Relaxed structures: GaBr2I

Hydrostatic pressure was applied to GaBr2I. The atoms and the lattice relaxed at each pressure.

GaBr2I (C2/m), relaxed in HSE06+D3 (VASP):
{"group": "C2/m", "cell": {"a": 12.914, "b": 8.074, "c": 7.72, "beta": 125.35}, "sites": [["Br", "4g", 0, 0.2198, 0], ["Br", "4i", 0.1841, 0.5, 0.8112], ["Ga", "4i", 0.1534, 0, 0.2252], ["I", "4i", 0.1916, 0, 0.5784]]}

GaBr2I (C2/m), relaxed in rVV10 (our DFT code):
{"group": "C2/m", "cell": {"a": 12.574, "b": 7.57, "c": 7.44, "beta": 124.01}, "sites": [["Br", "4g", 0, 0.238, 0], ["Br", "4i", 0.1714, 0.5, 0.8047], ["Ga", "4i", 0.1581, 0, 0.2345], ["I", "4i", 0.1941, 0, 0.6036]]}

GaBr2I (C2/m), relaxed in LDA (GPAW):
{"group": "C2/m", "cell": {"a": 12.481, "b": 7.227, "c": 7.296, "beta": 124.19}, "sites": [["Br", "4g", 0, 0.2434, 0], ["Br", "4i", 0.179, 0.5, 0.8228], ["Ga", "4i", 0.1566, 0, 0.2291], ["I", "4i", 0.1985, 0, 0.604]]}

GaBr2I (C2/m), at 1 GPa, relaxed in HSE06+D3 (VASP):
{"group": "C2/m", "cell": {"a": 12.37, "b": 7.516, "c": 7.424, "beta": 124.6}, "sites": [["Br", "4g", 0, 0.234, 0], ["Br", "4i", 0.1708, 0.5, 0.8], ["Ga", "4i", 0.1575, 0, 0.232], ["I", "4i", 0.191, 0, 0.593]]}

GaBr2I (C2/m), at 1 GPa, relaxed in rVV10 (our DFT code):
{"group": "C2/m", "cell": {"a": 12.276, "b": 7.36, "c": 7.265, "beta": 123.69}, "sites": [["Br", "4g", 0, 0.243, 0], ["Br", "4i", 0.1627, 0.5, 0.7923], ["Ga", "4i", 0.16, 0, 0.2397], ["I", "4i", 0.1929, 0, 0.6134]]}

GaBr2I (C2/m), at 1 GPa, relaxed in r2SCAN+D3(BJ) (our DFT code):
{"group": "C2/m", "cell": {"a": 12.332, "b": 7.313, "c": 7.399, "beta": 124.44}, "sites": [["Br", "4g", 0, 0.2402, 0], ["Br", "4i", 0.1708, 0.5, 0.8037], ["Ga", "4i", 0.158, 0, 0.2311], ["I", "4i", 0.1912, 0, 0.5932]]}

GaBr2I (C2/m), at 1 GPa, relaxed in LDA (GPAW):
{"group": "C2/m", "cell": {"a": 12.138, "b": 7.053, "c": 7.168, "beta": 124.3}, "sites": [["Br", "4g", 0, 0.2477, 0], ["Br", "4i", 0.1666, 0.5, 0.8054], ["Ga", "4i", 0.1601, 0, 0.2359], ["I", "4i", 0.1963, 0, 0.6118]]}

GaBr2I (C2/m), at 2 GPa, relaxed in HSE06+D3 (VASP):
{"group": "C2/m", "cell": {"a": 12.138, "b": 7.269, "c": 7.268, "beta": 124.34}, "sites": [["Br", "4g", 0, 0.2403, 0], ["Br", "4i", 0.1646, 0.5, 0.7938], ["Ga", "4i", 0.1595, 0, 0.2356], ["I", "4i", 0.1906, 0, 0.6011]]}

GaBr2I (C2/m), at 2 GPa, relaxed in rVV10 (our DFT code):
{"group": "C2/m", "cell": {"a": 12.076, "b": 7.237, "c": 7.116, "beta": 123.25}, "sites": [["Br", "4g", 0, 0.2456, 0], ["Br", "4i", 0.1574, 0.5, 0.7834], ["Ga", "4i", 0.1605, 0, 0.2435], ["I", "4i", 0.1923, 0, 0.6222]]}

GaBr2I (C2/m), at 2 GPa, relaxed in LDA (GPAW):
{"group": "C2/m", "cell": {"a": 11.944, "b": 6.94, "c": 7.066, "beta": 124.22}, "sites": [["Br", "4g", 0, 0.2503, 0], ["Br", "4i", 0.1602, 0.5, 0.7962], ["Ga", "4i", 0.1617, 0, 0.2398], ["I", "4i", 0.195, 0, 0.6176]]}

GaBr2I (C2/m), at 4 GPa, relaxed in HSE06+D3 (VASP):
{"group": "C2/m", "cell": {"a": 11.848, "b": 7.005, "c": 7.05, "beta": 123.94}, "sites": [["Br", "4g", 0, 0.2466, 0], ["Br", "4i", 0.1571, 0.5, 0.7851], ["Ga", "4i", 0.1615, 0, 0.2407], ["I", "4i", 0.1903, 0, 0.6131]]}

GaBr2I (C2/m), at 4 GPa, relaxed in rVV10 (our DFT code):
{"group": "C2/m", "cell": {"a": 11.728, "b": 7.124, "c": 6.798, "beta": 121.61}, "sites": [["Br", "4g", 0, 0.2477, 0], ["Br", "4i", 0.1504, 0.5, 0.7632], ["Ga", "4i", 0.1579, 0, 0.2512], ["I", "4i", 0.1916, 0, 0.6447]]}

GaBr2I (C2/m), at 4 GPa, relaxed in LDA (GPAW):
{"group": "C2/m", "cell": {"a": 11.662, "b": 6.801, "c": 6.875, "beta": 123.69}, "sites": [["Br", "4g", 0, 0.253, 0], ["Br", "4i", 0.1522, 0.5, 0.7832], ["Ga", "4i", 0.1629, 0, 0.2455], ["I", "4i", 0.1937, 0, 0.6293]]}
